Relaxed structures: C2/m NbTe2(10-1) on C2221 Y3TaO7(010)

2 cells of NbTe2(10-1) on 2 of Y3TaO7(010), with [010] along [001]; the film is strained by +2.8% and +0.9% in the plane and −1.8% along its normal. The learned potential PET-MAD placed the film on the substrate, for up to three pairs of terminations. DFT then relaxed up to 6 Å on each side of the interface, with the rest of the substrate held and the rest of the film rigid, and the same atoms of each slab alone.

The interface (18 Nb, 112 O, 16 Ta, 36 Te and 48 Y atoms), relaxed in r2SCAN+rVV10:
230
Lattice="7.4245 0 0 0 14.9026 0 0 0 51.2" pbc="T T F"
O 1.857 7.445 6.746
O 1.857 14.896 6.746
Y 1.898 1.614 8.025
Y 1.816 5.825 8.028
Y 1.898 9.065 8.025
Y 1.816 13.276 8.028
O 1.857 3.72 8.773
O 1.857 11.171 8.773
O 7.311 1.581 9.033
O 3.827 5.861 9.038
O 7.311 9.033 9.033
O 3.827 13.312 9.038
O 3.884 1.573 9.073
O 7.254 5.867 9.081
O 3.884 9.025 9.073
O 7.254 13.319 9.081
O 1.857 7.448 9.649
O 1.857 14.899 9.649
Ta 3.769 0.025 10.212
Ta 7.372 7.423 10.212
Ta 3.769 7.476 10.212
Ta 7.372 14.874 10.212
Y 0.109 3.518 10.295
Y 3.6 3.925 10.3
Y 0.109 10.969 10.295
Y 3.6 11.376 10.3
O 5.569 7.449 10.981
O 5.569 14.9 10.981
O 5.569 3.727 11.39
O 5.569 11.178 11.39
O 0.178 1.525 11.586
O 3.531 5.932 11.591
O 0.178 8.976 11.586
O 3.531 13.383 11.591
O 3.42 1.295 11.673
O 1.853 3.727 11.653
O 0.297 6.171 11.682
O 3.42 8.746 11.673
O 1.853 11.178 11.653
O 0.297 13.622 11.682
Y 5.521 1.727 12.688
Y 5.618 5.725 12.687
Y 5.521 9.178 12.688
Y 5.618 13.176 12.687
Y 1.804 1.944 13.054
Y 1.91 5.505 13.058
Y 1.804 9.396 13.054
Y 1.91 12.957 13.058
O 5.568 0 14.055
O 5.568 7.451 14.055
O 1.856 0 14.156
O 3.9 2.202 14.219
O 7.117 2.353 14.172
O 4.02 5.098 14.172
O 7.236 5.249 14.219
O 1.856 7.451 14.156
O 3.9 9.653 14.219
O 7.117 9.805 14.172
O 4.02 12.549 14.172
O 7.236 12.701 14.219
O 1.856 3.726 14.803
O 1.856 11.177 14.803
Y 3.712 0.195 15.507
Ta 0 3.718 15.507
Ta 3.712 3.733 15.507
Y 0 7.256 15.507
Y 3.712 7.646 15.507
Ta 0 11.169 15.507
Ta 3.712 11.184 15.507
Y 0 14.708 15.507
O 5.568 3.726 16.212
O 5.568 11.177 16.212
O 3.524 2.202 16.795
O 0.308 2.353 16.842
O 3.405 5.098 16.842
O 0.188 5.249 16.795
O 3.524 9.653 16.795
O 0.308 9.805 16.842
O 3.405 12.549 16.842
O 0.188 12.701 16.795
O 5.568 0 16.858
O 5.568 7.451 16.858
O 1.856 0 16.96
O 1.856 7.451 16.96
Y 5.622 1.991 17.94
Y 5.515 5.46 17.94
Y 5.622 9.442 17.94
Y 5.515 12.912 17.94
Y 1.91 1.735 18.308
Y 1.802 5.716 18.308
Y 1.91 9.186 18.308
Y 1.802 13.168 18.308
O 5.568 3.726 19.288
O 5.568 11.177 19.288
O 4.02 1.372 19.406
O 1.856 3.726 19.39
O 7.117 6.079 19.406
O 4.02 8.824 19.406
O 1.856 11.177 19.39
O 7.117 13.53 19.406
O 7.236 1.524 19.453
O 3.9 5.928 19.453
O 7.236 8.975 19.453
O 3.9 13.379 19.453
O 1.856 0 20.036
O 1.856 7.451 20.036
Ta 3.712 0.008 20.741
Y 0 3.531 20.741
Y 3.712 3.921 20.741
Ta 0 7.444 20.741
Ta 3.712 7.459 20.741
Y 0 10.982 20.741
Y 3.712 11.372 20.741
Ta 0 14.895 20.741
O 5.568 0 21.445
O 5.568 7.451 21.445
O 0.188 1.524 22.029
O 3.524 5.928 22.029
O 0.188 8.975 22.029
O 3.524 13.379 22.029
O 3.405 1.372 22.076
O 5.568 3.726 22.092
O 0.308 6.079 22.076
O 3.405 8.824 22.076
O 5.568 11.177 22.092
O 0.308 13.53 22.076
O 1.856 3.726 22.193
O 1.856 11.177 22.193
Y 5.506 1.777 23.151
Y 5.628 5.663 23.182
Y 5.526 9.227 23.158
Y 5.628 13.132 23.174
Y 1.793 1.999 23.563
Y 1.925 5.447 23.567
Y 1.806 9.464 23.556
Y 1.904 12.898 23.556
O 7.071 2.648 24.443
O 5.667 0.016 24.533
O 5.548 7.466 24.546
O 3.876 2.149 24.631
O 4.045 4.975 24.611
O 3.917 9.723 24.641
O 7.145 9.848 24.573
O 7.281 5.324 24.653
O 3.996 12.611 24.654
O 7.232 12.636 24.667
O 1.868 7.473 24.827
O 1.851 14.874 24.807
O 1.865 3.718 25.291
O 1.868 11.183 25.315
Y 3.874 0.092 25.86
Y 7.297 7.276 25.916
Y 3.813 7.782 25.87
Y 7.359 14.546 25.95
Ta 0.028 3.74 25.978
Ta 3.675 3.661 26.037
Ta 0.048 11.099 26.062
Ta 3.677 11.261 26.088
O 5.579 3.704 26.645
O 5.575 11.166 26.625
O 0.189 2.093 26.993
O 3.692 2.025 27.166
O 0.034 5.354 27.192
O 0.143 9.516 27.16
O 3.582 9.62 27.204
O 3.492 5.095 27.294
O 0.128 12.677 27.263
O 3.563 12.735 27.276
O 5.617 14.802 27.331
O 5.48 7.405 27.394
Y 5.715 1.91 28.106
Y 5.459 5.392 28.184
Y 5.583 9.504 28.238
Y 5.557 12.8 28.417
O 5.939 3.684 29.479
O 5.538 11.066 29.515
Te 0.409 1.284 30.579
Te 4.033 1.283 30.668
Nb 5.933 3.454 31.343
Te 2.219 13.245 31.724
Nb 2.176 2.939 31.811
Te 5.944 13.383 31.796
Te 3.951 5.166 31.987
Te 0.447 5.106 32.185
Nb 0.477 0.026 33.16
Nb 3.979 14.875 33.19
Te 5.92 2.001 33.838
Te 0.374 10.567 33.768
Te 4.082 10.565 33.782
Te 2.225 1.993 34.275
Nb 5.925 12.64 34.422
Nb 2.23 12.652 34.429
Te 2.232 7.317 34.773
Te 5.946 7.31 34.764
Te 0.352 14.168 35.816
Te 4.098 14.161 35.845
Nb 0.375 8.802 36.147
Nb 4.092 8.798 36.148
Te 0.376 4.539 36.226
Te 4.099 4.543 36.224
Te 2.236 10.881 36.742
Te 5.948 10.881 36.742
Nb 2.236 6.292 37.484
Nb 5.948 6.292 37.484
Te 2.237 1.725 38.235
Te 5.95 1.725 38.235
Te 0.381 8.041 38.733
Te 4.093 8.041 38.733
Nb 0.383 3.81 38.81
Nb 4.095 3.81 38.81
Te 0.38 13.425 39.206
Te 4.092 13.425 39.206
Te 2.242 5.285 40.195
Te 5.954 5.285 40.195
Te 2.237 10.697 40.587
Te 5.949 10.697 40.587
Nb 2.234 14.882 40.599
Nb 5.947 14.882 40.599
Te 0.381 2.065 41.208
Te 4.093 2.065 41.208
Nb 0.381 12.433 41.882
Nb 4.093 12.433 41.882
Te 0.385 7.776 42.946
Te 4.097 7.776 42.946
Nb 2.24 9.798 43.056
Nb 5.952 9.798 43.056
Te 2.239 14.143 43.177
Te 5.951 14.143 43.177
Te 0.386 11.249 44.526
Te 4.098 11.249 44.526

The strained slab of C2/m NbTe2(10-1) alone (18 Nb and 36 Te atoms), relaxed in r2SCAN+rVV10:
54
Lattice="7.4245 0 0 0 14.9026 0 0 0 28" pbc="T T F"
Te 0.757 1.218 6.958
Te 4.454 1.215 6.959
Nb 6.318 2.754 8.328
Te 2.605 13.214 8.254
Nb 2.607 2.78 8.35
Te 6.319 13.312 8.361
Te 0.748 4.788 8.57
Te 4.462 4.789 8.566
Nb 0.913 0.066 9.616
Nb 4.296 0.069 9.615
Te 0.749 10.545 10.287
Te 4.461 10.549 10.288
Te 6.317 1.881 10.771
Te 2.605 1.996 10.856
Nb 2.603 12.612 10.922
Nb 6.32 12.608 10.95
Te 2.605 7.277 11.267
Te 6.316 7.281 11.269
Te 4.454 14.148 12.296
Te 0.755 14.151 12.299
Te 0.749 4.531 12.738
Te 4.462 4.532 12.738
Nb 0.752 8.763 12.658
Nb 4.456 8.764 12.659
Te 2.605 10.848 13.254
Te 6.317 10.848 13.254
Nb 2.605 6.259 13.996
Nb 6.317 6.259 13.996
Te 2.606 1.692 14.747
Te 6.318 1.692 14.747
Te 0.749 8.008 15.245
Te 4.462 8.008 15.245
Nb 0.752 3.777 15.322
Nb 4.464 3.777 15.322
Te 0.748 13.392 15.718
Te 4.461 13.392 15.718
Te 2.611 5.252 16.707
Te 6.323 5.252 16.707
Te 2.606 10.664 17.099
Te 6.318 10.664 17.099
Nb 2.603 14.849 17.111
Nb 6.315 14.849 17.111
Te 0.75 2.032 17.72
Te 4.462 2.032 17.72
Nb 0.749 12.4 18.393
Nb 4.462 12.4 18.393
Te 0.753 7.743 19.458
Te 4.466 7.743 19.458
Nb 2.609 9.765 19.568
Nb 6.321 9.765 19.568
Te 2.608 14.109 19.689
Te 6.32 14.109 19.689
Te 0.754 11.216 21.038
Te 4.467 11.216 21.038
